Relaxed structures from a DFT study of SiMe3(OMe) adsorbed on amorphous SiO2 with 4.1 OH per nm²

They can include metastable forms and reference structures, such as a clean host or a free molecule. Learned potentials proposed many of the starting structures, and made any amorphous part.

A slab (C4H24O61Si30), relaxed in r2SCAN+rVV10 with the first 34 atoms held:
119
Lattice="12.0481 0 0 -0.1842 12.0409 0 0 0 32" pbc="T T F"
H 6.495 8.504 5
H 1.397 2.37 5.221
H 5.891 4.253 5.189
H 11.44 11.547 5.236
O 0.269 11.591 5.618
O 0.771 2.226 5.933
O 8.161 3.645 6.092
H 10.633 4.226 6.212
Si 6.606 3.958 6.436
Si 6.571 8.685 6.449
Si 0.771 0.764 6.654
O 7.192 10.182 6.744
H 2.94 4.14 6.884
Si 9.444 3.98 7.027
O 5.941 2.668 7.147
O 7.549 7.546 7.092
O 5.076 8.57 7.086
O 2.237 0.405 7.21
O 6.488 5.182 7.481
O 9.145 0.083 7.704
O 11.695 0.874 7.784
O 9.067 5.368 7.81
O 3.884 10.753 7.875
O 9.703 2.679 7.951
Si 7.654 6.183 7.968
Si 7.948 10.878 8
Si 3.326 0.06 8.346
Si 10.2 1.178 8.301
Si 4.285 9.267 8.312
O 8.806 9.659 8.647
O 2.967 8.441 8.835
O 6.863 11.426 9.101
O 5.329 9.28 9.562
O 2.308 11.819 9.685
Si 3.009 4.295 8.329
O 3.009 5.891 8.466
O 4.472 1.163 8.661
Si 5.364 2.516 8.668
O 4.376 3.743 8.99
O 1.793 3.592 9.143
O 7.323 6.422 9.536
Si 2.847 7.022 9.576
O 6.53 2.627 9.805
O 10.35 1.094 9.903
Si 9.199 9.474 10.213
O 1.406 6.794 10.285
O 10.687 10.001 10.48
O 11.73 3.267 10.573
O 4.133 7.032 10.581
Si 1.298 3.317 10.663
O 9.001 7.963 10.718
Si 7.108 11.491 10.705
O 9.044 3.178 10.786
Si 10.449 2.352 10.927
Si 4.963 8.403 10.912
O 7.962 0.864 11.035
Si 7.606 2.438 11.007
Si 7.659 7.081 10.968
Si 2.014 0.29 11.137
O 8.182 10.363 11.103
O 1.965 1.925 11.209
O 0.333 11.805 11.367
O 6.407 7.991 11.497
O 1.7 4.58 11.628
O 5.869 11.323 11.73
Si 1.181 6.128 11.755
O 3.971 9.266 11.847
Si 11.435 10.58 11.789
O 7.951 6.04 12.164
O 0.259 9.329 12.32
O 2.77 11.639 12.267
O 10.711 1.806 12.418
O 11.722 6.159 12.358
O 7.113 2.764 12.514
O 1.975 7.188 12.715
O 10.365 11.208 12.855
Si 3.373 10.289 12.952
H 4.111 5.554 13.075
H 4.357 3.812 13.269
Si 1.177 8.475 13.352
Si 5.954 11.279 13.383
Si 10.275 0.66 13.475
H 8.007 10.382 13.496
H 2.226 2.687 13.749
Si 8.277 6.42 13.724
O 8.727 0.952 13.811
H 0.49 3.027 13.842
C 4.366 4.771 13.792
O 9.717 7.181 13.754
Si 7.362 1.861 13.868
Si 11.22 6.621 13.86
O 2.285 9.517 13.877
O 7.127 10.262 13.871
O 4.572 10.681 13.94
O 6.208 0.737 13.95
H 5.395 4.947 14.12
H 7.009 8.241 14.174
C 1.427 3.051 14.4
O 7.124 7.307 14.403
O 0.15 7.812 14.412
O 8.45 5.049 14.59
O 11.184 0.726 14.812
O 1.671 4.397 14.82
H 9.358 4.919 14.915
O 11.22 5.361 14.879
H 0.076 4.991 15.034
H 7.598 3.694 15.059
O 7.286 2.773 15.176
H 1.345 2.387 15.264
Si 3.252 4.79 15.283
H 3.032 7.259 15.288
H 10.913 1.322 15.512
C 3.149 6.48 16.042
H 3.895 2.519 16.063
C 3.825 3.513 16.51
H 4.076 6.695 16.58
H 2.323 6.562 16.751
H 4.826 3.764 16.869
H 3.162 3.453 17.377

A slab (C4H24O61Si30), relaxed in r2SCAN+rVV10 with the first 34 atoms held:
119
Lattice="12.0481 0 0 -0.1842 12.0409 0 0 0 32" pbc="T T F"
H 6.495 8.504 5
H 1.397 2.37 5.221
H 5.891 4.253 5.189
H 11.44 11.547 5.236
O 0.269 11.591 5.618
O 0.771 2.226 5.933
O 8.161 3.645 6.092
H 10.633 4.226 6.212
Si 6.606 3.958 6.436
Si 6.571 8.685 6.449
Si 0.771 0.764 6.654
O 7.192 10.182 6.744
H 2.94 4.14 6.884
Si 9.444 3.98 7.027
O 5.941 2.668 7.147
O 7.549 7.546 7.092
O 5.076 8.57 7.086
O 2.237 0.405 7.21
O 6.488 5.182 7.481
O 9.145 0.083 7.704
O 11.695 0.874 7.784
O 9.067 5.368 7.81
O 3.884 10.753 7.875
O 9.703 2.679 7.951
Si 7.654 6.183 7.968
Si 7.948 10.878 8
Si 3.326 0.06 8.346
Si 10.2 1.178 8.301
Si 4.285 9.267 8.312
O 8.806 9.659 8.647
O 2.967 8.441 8.835
O 6.863 11.426 9.101
O 5.329 9.28 9.562
O 2.308 11.819 9.685
Si 3.01 4.296 8.329
O 3.005 5.891 8.468
O 4.472 1.164 8.661
Si 5.365 2.516 8.669
O 4.378 3.745 8.989
O 1.795 3.589 9.141
O 7.323 6.422 9.536
Si 2.846 7.023 9.578
O 6.529 2.627 9.808
O 10.355 1.098 9.903
Si 9.198 9.473 10.213
O 1.405 6.799 10.289
O 10.685 10.004 10.476
O 11.73 3.277 10.568
O 4.133 7.032 10.581
Si 1.299 3.32 10.662
O 9.002 7.962 10.719
Si 7.11 11.492 10.704
O 9.045 3.18 10.786
Si 10.453 2.36 10.923
Si 4.963 8.402 10.912
O 7.97 0.863 11.024
Si 7.609 2.434 11.008
Si 7.66 7.079 10.969
Si 2.013 0.292 11.137
O 8.18 10.36 11.104
O 1.961 1.926 11.209
O 0.333 11.805 11.37
O 6.407 7.99 11.498
O 1.704 4.583 11.624
O 5.871 11.329 11.731
Si 1.185 6.128 11.759
O 3.971 9.267 11.846
Si 11.433 10.579 11.786
O 7.953 6.038 12.163
O 0.257 9.327 12.313
O 2.773 11.644 12.265
O 10.723 1.815 12.414
O 11.726 6.159 12.366
O 7.121 2.749 12.518
O 1.978 7.191 12.717
Si 3.375 10.293 12.949
O 10.358 11.202 12.855
H 4.148 5.586 13.064
H 4.355 3.837 13.251
Si 1.178 8.478 13.347
H 7.994 10.354 13.441
Si 5.957 11.275 13.384
Si 10.286 0.67 13.462
Si 8.284 6.408 13.725
O 8.729 0.919 13.792
H 2.238 2.712 13.77
H 0.503 3.076 13.833
C 4.387 4.795 13.777
O 9.717 7.183 13.754
Si 7.376 1.845 13.872
Si 11.222 6.628 13.866
O 2.281 9.527 13.873
O 7.13 10.251 13.86
O 4.573 10.679 13.94
O 6.214 0.727 13.962
H 5.42 4.946 14.104
H 7.001 8.216 14.172
C 1.433 3.097 14.4
O 7.127 7.287 14.411
O 0.148 7.826 14.412
O 8.467 5.035 14.582
O 11.222 0.879 14.766
O 1.69 4.45 14.798
H 9.376 4.899 14.905
O 11.22 5.379 14.896
H 7.627 3.673 15.066
H 0.073 5.006 15.052
O 7.305 2.755 15.18
H 1.319 2.457 15.276
Si 3.268 4.833 15.266
H 3.062 7.307 15.265
H 11.098 0.298 15.518
C 3.184 6.528 16.019
H 3.892 2.564 16.07
C 3.827 3.563 16.508
H 4.118 6.739 16.545
H 2.367 6.615 16.738
H 4.827 3.81 16.871
H 3.156 3.515 17.369

A slab (C4H24O61Si30), relaxed in r2SCAN+rVV10 with the first 34 atoms held:
119
Lattice="12.0481 0 0 -0.1842 12.0409 0 0 0 32" pbc="T T F"
H 6.495 8.504 5
H 1.397 2.37 5.221
H 5.891 4.253 5.189
H 11.44 11.547 5.236
O 0.269 11.591 5.618
O 0.771 2.226 5.933
O 8.161 3.645 6.092
H 10.633 4.226 6.212
Si 6.606 3.958 6.436
Si 6.571 8.685 6.449
Si 0.771 0.764 6.654
O 7.192 10.182 6.744
H 2.94 4.14 6.884
Si 9.444 3.98 7.027
O 5.941 2.668 7.147
O 7.549 7.546 7.092
O 5.076 8.57 7.086
O 2.237 0.405 7.21
O 6.488 5.182 7.481
O 9.145 0.083 7.704
O 11.695 0.874 7.784
O 9.067 5.368 7.81
O 3.884 10.753 7.875
O 9.703 2.679 7.951
Si 7.654 6.183 7.968
Si 7.948 10.878 8
Si 3.326 0.06 8.346
Si 10.2 1.178 8.301
Si 4.285 9.267 8.312
O 8.806 9.659 8.647
O 2.967 8.441 8.835
O 6.863 11.426 9.101
O 5.329 9.28 9.562
O 2.308 11.819 9.685
Si 3.014 4.299 8.328
O 3.025 5.895 8.456
O 4.473 1.162 8.66
Si 5.364 2.514 8.668
O 4.378 3.742 8.99
O 1.795 3.612 9.148
O 7.321 6.422 9.536
Si 2.853 7.02 9.57
O 6.528 2.624 9.807
O 10.344 1.094 9.903
Si 9.196 9.472 10.215
O 1.407 6.786 10.269
O 10.682 10 10.488
O 11.723 3.271 10.551
O 4.133 7.03 10.581
Si 1.291 3.319 10.661
O 8.999 7.96 10.72
Si 7.106 11.489 10.705
O 9.039 3.179 10.783
Si 10.447 2.358 10.921
Si 4.962 8.402 10.912
O 7.958 0.862 11.043
Si 7.604 2.436 11.01
Si 7.656 7.079 10.968
Si 2.008 0.292 11.136
O 8.179 10.361 11.104
O 1.959 1.927 11.197
O 0.325 11.81 11.359
O 6.406 7.991 11.498
O 1.676 4.579 11.642
Si 1.167 6.133 11.739
O 5.865 11.317 11.727
O 3.969 9.263 11.847
Si 11.432 10.587 11.792
O 7.942 6.033 12.162
O 11.703 6.174 12.33
O 0.264 9.339 12.32
O 2.76 11.631 12.265
O 10.719 1.822 12.412
O 7.115 2.763 12.519
O 1.961 7.181 12.709
O 10.367 11.217 12.864
Si 3.368 10.285 12.952
H 3.764 5.029 13.098
Si 1.173 8.473 13.347
Si 5.954 11.271 13.379
Si 10.299 0.678 13.476
H 8.008 10.38 13.506
Si 8.265 6.404 13.723
O 8.75 0.969 13.82
H 1.453 2.747 13.817
Si 11.216 6.609 13.844
O 9.709 7.158 13.758
O 6.225 0.726 13.948
Si 7.374 1.856 13.871
H 5.075 4.167 13.9
O 2.289 9.503 13.882
O 7.124 10.249 13.867
O 4.568 10.684 13.938
H 2.966 1.865 14.015
C 4.216 4.824 14.069
H 7.012 8.233 14.17
O 7.119 7.3 14.403
O 0.136 7.808 14.4
C 2.232 2.484 14.536
H 4.609 5.763 14.467
O 8.439 5.032 14.588
O 11.228 0.736 14.796
O 11.244 5.336 14.848
H 9.345 4.9 14.915
H 7.568 3.688 15.07
O 7.261 2.765 15.179
H 0.096 5.066 15.16
H 1.779 1.867 15.315
Si 3.048 3.99 15.254
H 11.159 1.503 15.368
O 1.757 5.02 15.624
H 2.709 6.856 15.918
C 2.017 6.177 16.426
H 4.717 2.813 16.599
H 1.077 6.7 16.589
C 3.962 3.573 16.82
H 4.494 4.433 17.233
H 2.44 5.89 17.392
H 3.298 3.176 17.591

A slab (C4H24O61Si30), relaxed in r2SCAN+rVV10 with the first 34 atoms held:
119
Lattice="12.0481 0 0 -0.1842 12.0409 0 0 0 32" pbc="T T F"
H 6.495 8.504 5
H 1.397 2.37 5.221
H 5.891 4.253 5.189
H 11.44 11.547 5.236
O 0.269 11.591 5.618
O 0.771 2.226 5.933
O 8.161 3.645 6.092
H 10.633 4.226 6.212
Si 6.606 3.958 6.436
Si 6.571 8.685 6.449
Si 0.771 0.764 6.654
O 7.192 10.182 6.744
H 2.94 4.14 6.884
Si 9.444 3.98 7.027
O 5.941 2.668 7.147
O 7.549 7.546 7.092
O 5.076 8.57 7.086
O 2.237 0.405 7.21
O 6.488 5.182 7.481
O 9.145 0.083 7.704
O 11.695 0.874 7.784
O 9.067 5.368 7.81
O 3.884 10.753 7.875
O 9.703 2.679 7.951
Si 7.654 6.183 7.968
Si 7.948 10.878 8
Si 3.326 0.06 8.346
Si 10.2 1.178 8.301
Si 4.285 9.267 8.312
O 8.806 9.659 8.647
O 2.967 8.441 8.835
O 6.863 11.426 9.101
O 5.329 9.28 9.562
O 2.308 11.819 9.685
Si 3.019 4.291 8.328
O 3.003 5.886 8.465
O 4.469 1.166 8.66
Si 5.368 2.514 8.67
O 4.39 3.751 8.987
O 1.816 3.568 9.143
O 7.321 6.414 9.537
Si 2.845 7.021 9.573
O 6.527 2.617 9.813
O 10.355 1.098 9.901
Si 9.196 9.47 10.216
O 1.398 6.787 10.275
O 11.73 3.287 10.532
O 10.682 9.986 10.51
O 4.128 7.03 10.578
Si 1.297 3.303 10.656
O 9 7.955 10.709
Si 7.111 11.493 10.705
O 9.041 3.188 10.759
Si 10.452 2.374 10.902
Si 4.962 8.399 10.911
O 7.974 0.862 11.038
Si 7.615 2.434 11.008
Si 7.657 7.079 10.966
Si 2.005 0.272 11.142
O 8.175 10.357 11.101
O 1.934 1.908 11.227
O 0.335 11.765 11.383
O 6.406 7.992 11.488
O 1.706 4.569 11.622
Si 1.182 6.117 11.743
O 5.867 11.337 11.73
Si 11.416 10.565 11.829
O 3.978 9.259 11.856
O 7.946 6.053 12.174
O 2.768 11.619 12.265
O 10.726 1.849 12.394
O 11.732 6.103 12.374
O 0.208 9.305 12.398
O 7.148 2.762 12.523
O 1.972 7.178 12.701
O 10.347 11.228 12.876
Si 3.375 10.276 12.961
Si 1.175 8.443 13.379
Si 5.961 11.289 13.381
Si 10.34 0.708 13.474
H 8.033 10.445 13.54
Si 8.258 6.476 13.728
O 9.732 7.183 13.746
O 8.788 0.976 13.843
Si 7.413 1.865 13.881
H 2.477 4.302 13.888
Si 11.213 6.568 13.866
O 2.289 9.492 13.885
O 7.139 10.271 13.86
O 4.577 10.694 13.94
O 6.256 0.737 13.962
H 7.054 8.361 14.124
H 2.263 1.304 14.287
O 7.137 7.426 14.365
O 0.183 7.716 14.444
O 8.359 5.13 14.641
O 11.329 0.82 14.739
C 2.719 4.452 14.942
H 9.279 4.967 14.924
O 11.076 5.306 14.871
H 11.719 1.684 14.955
H 7.56 3.728 15.049
H 3.808 4.494 15.015
H 11.736 4.608 15.073
O 7.309 2.789 15.179
C 2.561 1.415 15.332
H 2.332 5.427 15.252
H 3.648 1.302 15.373
O 0.356 3.191 15.832
H 2.114 0.591 15.892
Si 2.052 3.074 15.985
H 10.505 3.034 16.601
C 11.533 2.994 16.96
H 11.704 2.016 17.414
H 11.686 3.777 17.704
C 2.504 3.29 17.776
H 3.592 3.249 17.87
H 2.179 4.255 18.168
H 2.093 2.505 18.413

A slab (C4H24O61Si30), relaxed in r2SCAN+rVV10 with the first 34 atoms held:
119
Lattice="12.0481 0 0 -0.1842 12.0409 0 0 0 32" pbc="T T F"
H 6.495 8.504 5
H 1.397 2.37 5.221
H 5.891 4.253 5.189
H 11.44 11.547 5.236
O 0.269 11.591 5.618
O 0.771 2.226 5.933
O 8.161 3.645 6.092
H 10.633 4.226 6.212
Si 6.606 3.958 6.436
Si 6.571 8.685 6.449
Si 0.771 0.764 6.654
O 7.192 10.182 6.744
H 2.94 4.14 6.884
Si 9.444 3.98 7.027
O 5.941 2.668 7.147
O 7.549 7.546 7.092
O 5.076 8.57 7.086
O 2.237 0.405 7.21
O 6.488 5.182 7.481
O 9.145 0.083 7.704
O 11.695 0.874 7.784
O 9.067 5.368 7.81
O 3.884 10.753 7.875
O 9.703 2.679 7.951
Si 7.654 6.183 7.968
Si 7.948 10.878 8
Si 3.326 0.06 8.346
Si 10.2 1.178 8.301
Si 4.285 9.267 8.312
O 8.806 9.659 8.647
O 2.967 8.441 8.835
O 6.863 11.426 9.101
O 5.329 9.28 9.562
O 2.308 11.819 9.685
Si 3.013 4.293 8.332
O 2.996 5.888 8.469
O 4.47 1.166 8.659
Si 5.366 2.516 8.67
O 4.386 3.751 8.988
O 1.809 3.582 9.156
O 7.315 6.417 9.535
Si 2.843 7.023 9.576
O 6.529 2.625 9.811
O 10.35 1.087 9.901
Si 9.199 9.469 10.213
O 1.399 6.804 10.287
O 10.688 9.985 10.492
O 11.729 3.267 10.551
O 4.13 7.027 10.578
Si 1.296 3.306 10.671
O 8.997 7.956 10.711
Si 7.109 11.487 10.704
O 9.048 3.175 10.772
Si 10.453 2.352 10.918
Si 4.957 8.402 10.91
O 7.964 0.858 11.037
Si 7.614 2.432 11.008
Si 7.65 7.083 10.962
Si 2.015 0.283 11.143
O 8.185 10.36 11.102
O 1.947 1.915 11.225
O 0.338 11.783 11.363
O 6.402 7.997 11.489
O 1.672 4.58 11.638
Si 1.158 6.127 11.746
O 5.868 11.314 11.726
O 3.961 9.253 11.848
Si 11.436 10.569 11.799
H 4.818 4.451 11.999
O 7.926 6.048 12.167
O 11.693 6.16 12.348
O 0.247 9.312 12.345
O 2.763 11.617 12.271
O 10.725 1.813 12.408
O 7.149 2.759 12.521
O 1.955 7.161 12.732
O 10.379 11.213 12.867
Si 3.37 10.273 12.96
C 4.675 4.58 13.074
H 3.937 5.376 13.227
Si 1.169 8.456 13.371
Si 5.959 11.267 13.377
Si 10.304 0.674 13.477
H 5.625 4.901 13.512
H 8.024 10.398 13.516
O 4.255 3.345 13.629
Si 8.215 6.476 13.724
O 9.672 7.219 13.738
O 8.756 0.947 13.824
Si 11.163 6.634 13.833
Si 7.385 1.851 13.869
O 2.286 9.492 13.889
O 7.135 10.245 13.858
O 4.58 10.666 13.937
O 6.245 0.714 13.957
H 7.001 8.345 14.134
H 1.21 3.53 14.244
O 7.072 7.402 14.355
O 0.131 7.774 14.42
O 8.334 5.13 14.634
H 2.721 0.968 14.714
H 1.909 5.116 14.697
O 11.238 0.771 14.795
O 11.06 5.356 14.839
H 9.247 4.962 14.926
H 7.548 3.707 15.049
C 1.816 4.063 14.983
H 11.864 4.842 14.996
Si 3.518 3.262 15.104
O 7.334 2.761 15.181
H 10.929 1.301 15.531
C 3.292 1.467 15.501
H 4.251 0.956 15.597
H 1.337 4.008 15.967
H 4.699 5.21 16.088
H 2.744 1.343 16.438
C 4.491 4.182 16.398
H 5.446 3.689 16.585
H 3.941 4.23 17.341
